Relaxed crystal structures

Tl2W2O7 (P21/c), relaxed in r2SCAN:
{"group": "P2_1/c", "cell": {"a": 3.925, "b": 14.33, "c": 6.018, "beta": 89.74}, "sites": [["Tl", "4e", 0.5263, 0.1746, 0.6963], ["W", "4e", 0.0549, 0.0627, 0.2191], ["O", "4e", 0.003, 0.078, 0.9112], ["O", "4e", 0.0047, 0.1791, 0.309], ["O", "4e", 0.5111, 0.0533, 0.2222], ["O", "2c", 0, 0, 0.5]]}

Tl2W2O7 (P-1), relaxed in r2SCAN:
{"group": "P-1", "cell": {"a": 8.393, "b": 6.646, "c": 8.605, "alpha": 83.9, "beta": 69.06, "gamma": 65.2}, "sites": [["Tl", "2i", 0.3222, 0.4108, 0.2145], ["Tl", "2i", 0.7512, 0.0907, 0.4559], ["W", "2i", 0.1464, 0.0064, 0.0735], ["W", "2i", 0.2716, 0.3872, 0.7769], ["O", "2i", 0.9479, 0.923, 0.1346], ["O", "2i", 0.1507, 0.0381, 0.2728], ["O", "2i", 0.3351, 0.748, 0.9996], ["O", "2i", 0.2899, 0.1808, 0.939], ["O", "2i", 0.9256, 0.3592, 0.143], ["O", "2i", 0.4755, 0.4351, 0.7096], ["O", "2i", 0.2685, 0.2865, 0.5974]]}

Pb2Ta2O7 (Cmc21), relaxed in r2SCAN:
{"group": "Cmc2_1", "cell": {"a": 3.974, "b": 26.968, "c": 5.815}, "sites": [["Pb", "4a", 0, 0.2881, 0.2742], ["Pb", "4a", 0, 0.444, 0.79], ["Ta", "4a", 0.5, 0.339, 0.7663], ["Ta", "4a", 0.5, 0.4435, 0.2681], ["O", "4a", 0.5, 0.4982, 0.4854], ["O", "4a", 0.5, 0.3942, 0.49], ["O", "4a", 0.5, 0.4018, 0.9794], ["O", "4a", 0.5, 0.2878, 0.5434], ["O", "4a", 0.5, 0.2928, 0.004], ["O", "4a", 0, 0.4486, 0.2279], ["O", "4a", 0, 0.3491, 0.7586]]}

Pb2Ta2O7 (Cmc21), no spin, relaxed in r2SCAN:
{"group": "Cmc2_1", "cell": {"a": 3.974, "b": 26.957, "c": 5.814}, "sites": [["Pb", "4a", 0, 0.056, 0], ["Pb", "4a", 0, 0.2119, 0.484], ["Ta", "4a", 0, 0.3389, 0.4763], ["Ta", "4a", 0, 0.4435, 0.978], ["O", "4a", 0, 0.0515, 0.4379], ["O", "4a", 0, 0.1509, 0.9687], ["O", "4a", 0, 0.2879, 0.2528], ["O", "4a", 0, 0.2926, 0.7136], ["O", "4a", 0, 0.3943, 0.2006], ["O", "4a", 0, 0.4016, 0.6898], ["O", "4a", 0, 0.4983, 0.1948]]}

Zn2Ta2O7 (P-1), relaxed in r2SCAN:
{"group": "P-1", "cell": {"a": 5.753, "b": 7.351, "c": 7.198, "alpha": 62.54, "beta": 106.88, "gamma": 107.55}, "sites": [["Ta", "2i", 0.2543, 0.0795, 0.1647], ["Ta", "2i", 0.2363, 0.598, 0.135], ["Zn", "2i", 0.7261, 0.3271, 0.391], ["Zn", "2i", 0.7385, 0.7776, 0.3855], ["O", "2i", 0.1026, 0.8528, 0.0293], ["O", "2i", 0.5774, 0.734, 0.1052], ["O", "2i", 0.8769, 0.4244, 0.1425], ["O", "2i", 0.3536, 0.3149, 0.2461], ["O", "2i", 0.5318, 0.9703, 0.305], ["O", "2i", 0.0839, 0.8905, 0.394], ["O", "2i", 0.2515, 0.5241, 0.4316]]}

Mg2Ta2O7 (P-1), no spin, relaxed in r2SCAN:
{"group": "P-1", "cell": {"a": 5.699, "b": 7.296, "c": 7.076, "alpha": 64.05, "beta": 104.18, "gamma": 108.92}, "sites": [["Ta", "2i", 0.2332, 0.0791, 0.1635], ["Ta", "2i", 0.2252, 0.5933, 0.14], ["Mg", "2i", 0.702, 0.2548, 0.4083], ["Mg", "2i", 0.6883, 0.7481, 0.3982], ["O", "2i", 0.1015, 0.8503, 0.0303], ["O", "2i", 0.5725, 0.7415, 0.0982], ["O", "2i", 0.868, 0.4217, 0.1495], ["O", "2i", 0.3284, 0.3099, 0.261], ["O", "2i", 0.5177, 0.9841, 0.322], ["O", "2i", 0.0409, 0.8859, 0.3831], ["O", "2i", 0.2843, 0.5628, 0.4292]]}

Tl2W2O7 (P-1), relaxed in r2SCAN:
{"group": "P-1", "cell": {"a": 7.261, "b": 7.341, "c": 7.784, "alpha": 84.26, "beta": 63.56, "gamma": 85.04}, "sites": [["Tl", "2i", 0.3174, 0.6756, 0.1296], ["Tl", "2i", 0.7638, 0.8805, 0.5768], ["W", "2i", 0.1582, 0.1536, 0.9526], ["W", "2i", 0.2689, 0.573, 0.6627], ["O", "2i", 1.0445, 0.9619, 0.1372], ["O", "2i", 0.2483, 0.2889, 0.0724], ["O", "2i", 0.3879, 0.0474, 0.7932], ["O", "2i", 0.1491, 0.3483, 0.7543], ["O", "2i", 0.8537, 0.3082, 0.1238], ["O", "2i", 0.5377, 0.5962, 0.6044], ["O", "2i", 0.1805, 0.7007, 0.509]]}

Pb2Ta2O7 (Ima2), relaxed in r2SCAN:
{"group": "Ima2", "cell": {"a": 10.578, "b": 7.909, "c": 7.494}, "sites": [["Pb", "4a", 0, 0, 0.042], ["Pb", "4b", 0.25, 0.7007, 0.2584], ["Ta", "4b", 0.25, 0.2429, 0.2763], ["Ta", "4a", 0, 0, 0.5305], ["O", "4b", 0.25, 0.1667, 0.0268], ["O", "8c", 0.4091, 0.7162, 0.0352], ["O", "8c", 0.379, 0.4233, 0.2188], ["O", "8c", 0.3856, 0.4164, 0.8335]]}
